Relaxed structures: Fm-3m InTe(100) on Fm-3m Cu(111)

4 cells of InTe(100) on 14 of Cu(111), with [011] along [1-21]; the film is strained by +0.8% and −0.2% in the plane and +0.1% along its normal. The learned potential PET-MAD placed the film on the substrate, for up to three pairs of terminations. DFT then relaxed up to 6 Å on each side of the interface, with the rest of the substrate held and the rest of the film rigid, and the same atoms of each slab alone.

The interface (84 Cu, 16 In and 16 Te atoms), relaxed in r2SCAN+rVV10:
116
Lattice="0 4.3716 0 -17.6675 0 0 0 0 35.84" pbc="T T F"
Cu -16.405 0.724 6.973
Cu -13.881 0.724 6.973
Cu -11.357 0.724 6.973
Cu -8.833 0.724 6.973
Cu -6.309 0.724 6.973
Cu -3.785 0.724 6.973
Cu -1.261 0.724 6.973
Cu -15.143 2.909 6.973
Cu -12.619 2.909 6.973
Cu -10.095 2.909 6.973
Cu -7.571 2.909 6.973
Cu -5.047 2.909 6.973
Cu -2.523 2.909 6.973
Cu 0.001 2.909 6.973
Cu -15.144 1.452 9.001
Cu -12.62 1.452 9.001
Cu -10.096 1.452 9.001
Cu -7.572 1.452 9.001
Cu -5.048 1.452 9.001
Cu -2.524 1.452 9.001
Cu 0 1.452 9.001
Cu -16.406 3.638 9.001
Cu -13.882 3.638 9.001
Cu -11.358 3.638 9.001
Cu -8.834 3.638 9.001
Cu -6.31 3.638 9.001
Cu -3.786 3.638 9.001
Cu -1.262 3.638 9.001
Cu -17.663 0.002 11.033
Cu -15.139 0.002 11.033
Cu -12.615 0.002 11.033
Cu -10.091 0.002 11.033
Cu -7.567 0.002 11.033
Cu -5.043 0.002 11.033
Cu -2.519 0.002 11.033
Cu -16.401 2.188 11.033
Cu -13.877 2.188 11.033
Cu -11.353 2.188 11.033
Cu -8.829 2.188 11.033
Cu -6.305 2.188 11.033
Cu -3.781 2.188 11.033
Cu -1.257 2.188 11.033
Cu -16.4 0.738 13.086
Cu -13.878 0.738 13.086
Cu -11.355 0.737 13.083
Cu -8.831 0.732 13.086
Cu -6.305 0.738 13.079
Cu -3.779 0.732 13.086
Cu -1.255 0.737 13.083
Cu -17.663 2.921 13.078
Cu -15.139 2.927 13.095
Cu -12.614 2.921 13.078
Cu -10.092 2.923 13.094
Cu -7.566 2.922 13.087
Cu -5.044 2.922 13.087
Cu -2.518 2.923 13.094
Cu -17.66 1.475 15.129
Cu -15.139 1.465 15.138
Cu -12.618 1.475 15.129
Cu -10.094 1.455 15.133
Cu -7.571 1.459 15.125
Cu -5.039 1.459 15.125
Cu -2.515 1.456 15.133
Cu -16.42 3.648 15.13
Cu -13.857 3.648 15.131
Cu -8.818 3.635 15.143
Cu -3.792 3.635 15.143
Cu -11.36 3.662 15.132
Cu -6.305 3.675 15.132
Cu -1.25 3.662 15.132
Cu -6.305 2.214 17.109
Cu -15.139 4.359 17.115
Cu -12.598 0.03 17.18
Cu -7.557 0.002 17.203
Cu -5.053 0.003 17.203
Cu -0.012 0.03 17.18
Cu -16.392 2.199 17.202
Cu -13.887 2.199 17.202
Cu -11.367 2.213 17.159
Cu -8.846 2.168 17.184
Cu -3.764 2.168 17.185
Cu -1.243 2.213 17.161
Cu -10.079 4.358 17.163
Cu -2.532 4.357 17.161
In -15.145 3.287 19.541
In -6.311 3.294 19.546
Te -8.514 1.05 19.593
Te -4.11 1.052 19.594
Te -17.382 1.173 19.585
Te -12.909 1.171 19.586
In -10.722 3.296 19.561
In -1.903 3.296 19.561
Te -15.146 3.311 22.627
Te -10.722 3.301 22.64
Te -6.312 3.292 22.633
Te -1.904 3.301 22.64
In -17.355 1.121 22.658
In -12.938 1.121 22.658
In -8.52 1.112 22.663
In -4.106 1.112 22.663
Te -17.354 1.118 25.741
Te -12.938 1.118 25.741
Te -8.521 1.118 25.741
Te -4.104 1.118 25.741
In -15.144 3.302 25.921
In -10.727 3.302 25.921
In -6.31 3.302 25.921
In -1.893 3.302 25.921
In -17.357 1.112 28.753
In -12.94 1.112 28.753
In -8.523 1.112 28.753
In -4.106 1.112 28.753
Te -15.148 3.302 29.029
Te -10.731 3.302 29.029
Te -6.314 3.302 29.029
Te -1.897 3.302 29.029

The strained slab of Fm-3m InTe(100) alone (16 In and 16 Te atoms), relaxed in r2SCAN+rVV10:
32
Lattice="0 4.3716 0 -17.6675 0 0 0 0 23.04" pbc="T T F"
Te -17.379 1.12 6.55
Te -12.927 1.121 6.549
Te -8.644 1.121 6.537
Te -3.994 1.12 6.537
In -6.319 3.306 6.77
In -15.152 3.306 6.856
In -10.752 3.307 6.912
In -1.885 3.306 6.914
In -17.359 1.121 9.64
In -12.946 1.121 9.639
In -8.522 1.12 9.605
In -4.116 1.12 9.607
Te -6.32 3.306 9.841
Te -15.152 3.308 9.874
Te -10.74 3.306 9.896
Te -1.898 3.306 9.897
Te -17.366 1.124 13.061
Te -12.949 1.124 13.061
Te -8.532 1.124 13.061
Te -4.115 1.124 13.061
In -15.155 3.308 13.241
In -10.739 3.308 13.241
In -6.322 3.308 13.241
In -1.905 3.308 13.241
In -17.368 1.118 16.073
In -12.951 1.118 16.073
In -8.534 1.118 16.073
In -4.117 1.118 16.073
Te -15.159 3.308 16.349
Te -10.742 3.308 16.349
Te -6.325 3.308 16.349
Te -1.909 3.308 16.349
